Relaxed crystal structures

LiC9 (P6/mmm), relaxed in r2SCAN:
{"group": "P6/mmm", "cell": {"a": 7.428, "c": 7.291}, "sites": [["Li", "1a", 0, 0, 0], ["Li", "2c", "1/3", "2/3", 0], ["Li", "1b", 0, 0, 0.5], ["C", "12o", 0.1116, 0.2232, 0.2537], ["C", "12o", 0.2226, 0.4452, 0.2566], ["C", "12o", 0.4444, 0.8888, 0.2569]]}

RbC9 (P6/mmm), relaxed in r2SCAN:
{"group": "P6/mmm", "cell": {"a": 7.42, "c": 11.56}, "sites": [["Rb", "1a", 0, 0, 0], ["Rb", "2c", "1/3", "2/3", 0], ["Rb", "1b", 0, 0, 0.5], ["C", "12o", 0.1113, 0.2226, 0.2485], ["C", "12o", 0.2224, 0.4448, 0.2495], ["C", "12o", 0.4444, 0.8888, 0.2495]]}

CsC9 (P6/mmm), relaxed in r2SCAN:
{"group": "P6/mmm", "cell": {"a": 7.421, "c": 12.177}, "sites": [["Cs", "1a", 0, 0, 0], ["Cs", "2c", "1/3", "2/3", 0], ["Cs", "1b", 0, 0, 0.5], ["C", "12o", 0.1112, 0.2224, 0.2462], ["C", "12o", 0.2224, 0.4448, 0.2472], ["C", "12o", 0.4444, 0.8888, 0.2473]]}

RbMg13 (Fm-3c), relaxed in r2SCAN:
{"group": "Fm-3c", "cell": {"a": 14.43}, "sites": [["Rb", "8a", 0.25, 0.25, 0.25], ["Mg", "8b", 0, 0, 0], ["Mg", "96i", 0, 0.1788, 0.1151]]}

KC9 (P-62m), relaxed in r2SCAN:
{"group": "P-62m", "cell": {"a": 7.426, "c": 10.797}, "sites": [["K", "3f", 0.334, 0, 0], ["K", "1b", 0, 0, 0.5], ["C", "12l", 0.1113, 0.2226, 0.2476], ["C", "12l", 0.2224, 0.4448, 0.2483], ["C", "12l", 0.4444, 0.8889, 0.2483]]}

RbC9 (C2/m), relaxed in r2SCAN:
{"group": "C2/m", "cell": {"a": 4.949, "b": 11.329, "c": 19.32, "beta": 93.67}, "sites": [["Rb", "4i", 0.2762, 0, 0.1112], ["Rb", "4i", 0.8331, 0, 0.3382], ["C", "8j", 0.0185, 0.2501, 0.0741], ["C", "8j", 0.2963, 0.2525, 0.1852], ["C", "8j", 0.5741, 0.25, 0.2965], ["C", "8j", 0.8519, 0.2517, 0.4077], ["C", "8j", 0.1296, 0.2502, 0.5184], ["C", "8j", 0.4073, 0.25, 0.6293], ["C", "8j", 0.6851, 0.248, 0.7405], ["C", "8j", 0.963, 0.25, 0.8517], ["C", "8j", 0.2407, 0.2477, 0.9629]]}

RbC9 (Cmme), relaxed in r2SCAN:
{"group": "Cmme", "cell": {"a": 4.946, "b": 8.566, "c": 48.821}, "sites": [["Rb", "4g", 0, 0.25, 0.058], ["Rb", "4g", 0, 0.25, 0.8261], ["Rb", "4g", 0, 0.25, 0.2899], ["Rb", "4g", 0, 0.25, 0.5945], ["C", "8m", 0, 0.0834, 0.9995], ["C", "8j", 0.25, 0.1667, 0], ["C", "8m", 0, 0.0833, 0.1165], ["C", "8m", 0, 0.5833, 0.1154], ["C", "16o", 0.25, 0.1667, 0.1159], ["C", "8m", 0, 0.0833, 0.2313], ["C", "8m", 0, 0.5833, 0.2324], ["C", "16o", 0.25, 0.1667, 0.2319], ["C", "8m", 0, 0.0834, 0.3484], ["C", "8m", 0, 0.5834, 0.3472], ["C", "16o", 0.2501, 0.1667, 0.3478], ["C", "8m", 0, 0.0833, 0.464], ["C", "8m", 0, 0.5833, 0.4643], ["C", "16o", 0.25, 0.1667, 0.4644]]}
